Relaxed structures: Fd-3m YRh2(111) on P-3m1 Ta2C(0001)

1 cell of YRh2(111) on 3 of Ta2C(0001), with [1-10] along [1-100]; the film is strained by +1.6% and +1.6% in the plane and −1.3% along its normal. The learned potential PET-MAD placed the film on the substrate, for up to three pairs of terminations. DFT then relaxed up to 6 Å on each side of the interface, with the rest of the substrate held and the rest of the film rigid, and the same atoms of each slab alone.

The interface (9 C, 12 Rh, 18 Ta and 6 Y atoms), relaxed in r2SCAN+rVV10:
45
Lattice="0 5.3739 0 -4.6539 -2.6869 0 0 0 40.32" pbc="T T F"
Ta -3.101 -1.787 7.212
Ta -4.653 0.9 7.212
Ta -1.55 0.9 7.212
C -4.649 -2.683 8.479
C -3.098 0.004 8.479
C -1.547 2.691 8.479
Ta -4.649 -0.892 9.725
Ta -1.546 -0.892 9.725
Ta -3.098 1.795 9.725
Ta -3.103 -1.791 12.14
Ta -1.551 0.896 12.14
Ta 0 3.583 12.14
C -3.103 0 13.392
C 0 0 13.392
C -1.551 2.687 13.392
Ta -1.551 -0.896 14.644
Ta -3.103 1.791 14.644
Ta 0 1.791 14.644
Ta -3.104 -1.789 17.086
Ta -4.648 0.9 17.088
Ta -1.567 0.907 17.085
C -3.107 0.033 18.332
C -4.637 2.675 18.32
C -1.568 2.681 18.322
Ta -1.545 -0.868 19.521
Ta -0.014 1.786 19.531
Ta -3.095 1.814 19.734
Rh -0.767 3.077 21.592
Rh -0.773 0.392 21.769
Y -3.074 -0.963 22.252
Rh -3.158 1.743 22.581
Y -0.784 2.882 24.344
Rh -2.257 0.157 24.684
Y -3.863 2.806 25.348
Rh -3.832 0.122 26.868
Rh -1.504 1.466 26.866
Rh -1.503 4.153 26.87
Y -3.832 2.808 28.541
Rh -0.728 2.805 29
Y -2.28 0.121 29.494
Rh -2.268 2.792 31.15
Rh -4.609 -1.215 31.151
Rh -4.617 1.452 31.151
Y -2.279 0.114 32.71
Rh -3.826 2.803 33.182

The strained slab of Fd-3m YRh2(111) alone (12 Rh and 6 Y atoms), relaxed in r2SCAN+rVV10:
18
Lattice="0 5.3739 0 -4.6539 -2.6869 0 0 0 25.6" pbc="T T F"
Y -0.708 2.82 6.836
Rh -3.043 -1.208 8.221
Rh -0.689 0.142 8.228
Rh -3.04 1.506 8.227
Y -0.704 2.844 9.915
Rh -2.26 0.147 10.297
Y -3.81 2.837 10.858
Rh -3.811 0.151 12.447
Rh -1.484 1.495 12.445
Rh -1.482 4.183 12.449
Y -3.811 2.837 14.12
Rh -0.707 2.835 14.579
Y -2.259 0.151 15.073
Rh -4.588 -1.186 16.73
Rh -4.596 1.481 16.73
Rh -2.247 2.822 16.729
Y -2.258 0.143 18.289
Rh -3.805 2.833 18.761

The interface (9 C, 12 Rh, 18 Ta and 6 Y atoms), relaxed in r2SCAN+rVV10:
45
Lattice="0 5.3739 0 -4.6539 -2.6869 0 0 0 40.32" pbc="T T F"
Ta -3.101 -1.787 6.952
Ta -4.653 0.9 6.952
Ta -1.55 0.9 6.952
C -4.649 -2.683 8.219
C -3.098 0.004 8.219
C -1.547 2.691 8.219
Ta -4.649 -0.892 9.464
Ta -1.546 -0.892 9.464
Ta -3.098 1.795 9.464
Ta -3.103 -1.791 11.88
Ta -1.551 0.896 11.88
Ta 0 3.583 11.88
C -3.103 0 13.132
C 0 0 13.132
C -1.551 2.687 13.132
Ta -1.551 -0.896 14.384
Ta -3.103 1.791 14.384
Ta 0 1.791 14.384
Ta -3.106 -1.791 16.818
Ta -1.555 0.895 16.828
Ta -0.002 3.581 16.831
C -3.1 0.008 18.068
C -0.011 -0.001 18.069
C -1.548 2.679 18.069
Ta -4.644 -0.859 19.324
Ta -3.143 1.784 19.323
Ta -1.53 4.45 19.323
Rh -0.005 3.579 21.293
Y -1.554 0.89 22.027
Rh -3.916 -0.482 23.529
Rh -3.834 2.222 23.528
Rh -1.555 3.627 23.537
Y -1.553 0.899 25.162
Rh -3.106 -1.793 25.649
Y -0.002 3.585 26.105
Rh -2.33 -0.443 27.765
Rh -0.004 0.9 27.767
Rh -2.329 2.244 27.77
Y -0.004 3.588 29.384
Rh -1.556 0.898 29.966
Y -3.106 -1.786 30.275
Rh -3.134 0.895 32.019
Rh -0.754 2.264 32.015
Rh -0.759 4.901 32.015
Y -3.087 3.583 33.379

The strained slab of Fd-3m YRh2(111) alone (12 Rh and 6 Y atoms), relaxed in r2SCAN+rVV10:
18
Lattice="0 5.3739 0 -4.6539 -2.6869 0 0 0 25.6" pbc="T T F"
Rh -0.01 3.567 6.841
Y -1.557 0.886 7.265
Rh -3.875 -0.453 8.902
Rh -3.882 2.237 8.911
Rh -1.56 3.584 8.902
Y -1.557 0.89 10.505
Rh -3.111 3.572 11.024
Y -0.005 3.578 11.501
Rh -2.332 -0.449 13.149
Rh -0.005 0.894 13.151
Rh -2.331 2.238 13.153
Y -0.006 3.582 14.767
Rh -1.557 0.892 15.349
Y -3.107 -1.792 15.659
Rh -3.136 0.888 17.402
Rh -0.755 2.258 17.398
Rh -0.76 4.895 17.399
Y -3.088 3.577 18.763

The interface (9 C, 12 Rh, 18 Ta and 6 Y atoms), relaxed in r2SCAN+rVV10:
45
Lattice="0 5.3739 0 -4.6539 -2.6869 0 0 0 38.4" pbc="T T F"
Ta -3.101 -1.787 6.515
Ta -4.653 0.9 6.515
Ta -1.55 0.9 6.515
C -4.649 -2.683 7.781
C -3.098 0.004 7.781
C -1.547 2.691 7.781
Ta -4.649 -0.892 9.027
Ta -1.546 -0.892 9.027
Ta -3.098 1.795 9.027
Ta -3.103 -1.791 11.442
Ta -1.551 0.896 11.442
Ta 0 3.583 11.442
C -3.103 0 12.695
C 0 0 12.695
C -1.551 2.687 12.695
Ta -1.551 -0.896 13.947
Ta -3.103 1.791 13.947
Ta 0 1.791 13.947
Ta -3.108 -1.791 16.386
Ta -1.556 0.898 16.373
Ta -0.004 3.584 16.393
C -4.651 -2.678 17.629
C -3.101 -0.009 17.629
C -1.563 2.689 17.629
Ta -3.121 1.746 18.879
Ta -0.033 1.829 18.877
Ta -1.505 4.484 18.875
Rh -4.642 0.892 21.029
Y -3.091 3.574 21.411
Y -1.544 0.883 21.998
Rh -3.901 -0.414 23.587
Rh -3.895 2.196 23.59
Rh -1.503 3.582 23.59
Y -1.55 0.898 25.265
Rh -3.098 -1.787 25.682
Y -0.003 3.579 26.21
Rh -2.341 -0.481 27.846
Rh -2.342 2.255 27.848
Rh -4.623 -1.799 27.851
Y -0.001 3.573 29.468
Rh -1.552 0.885 29.897
Y -3.107 3.572 30.816
Rh -3.122 0.882 31.936
Rh -0.769 2.246 31.935
Rh -0.773 4.901 31.94

The strained slab of Fd-3m YRh2(111) alone (12 Rh and 6 Y atoms), relaxed in r2SCAN+rVV10:
18
Lattice="0 5.3739 0 -4.6539 -2.6869 0 0 0 24" pbc="T T F"
Y -3.096 3.581 6.481
Rh -4.647 0.897 6.89
Y -1.551 0.886 7.647
Rh -3.881 -0.442 9.049
Rh -3.878 2.231 9.048
Rh -1.538 3.58 9.049
Y -1.548 0.899 10.804
Rh -3.1 3.581 11.161
Y 0 3.583 11.708
Rh -4.62 -1.795 13.349
Rh -2.338 -0.476 13.344
Rh -2.339 2.259 13.347
Y -4.652 0.89 14.967
Rh -1.548 0.889 15.396
Y -3.104 3.576 16.314
Rh -3.119 0.887 17.435
Rh -0.766 2.25 17.434
Rh -0.77 4.905 17.439
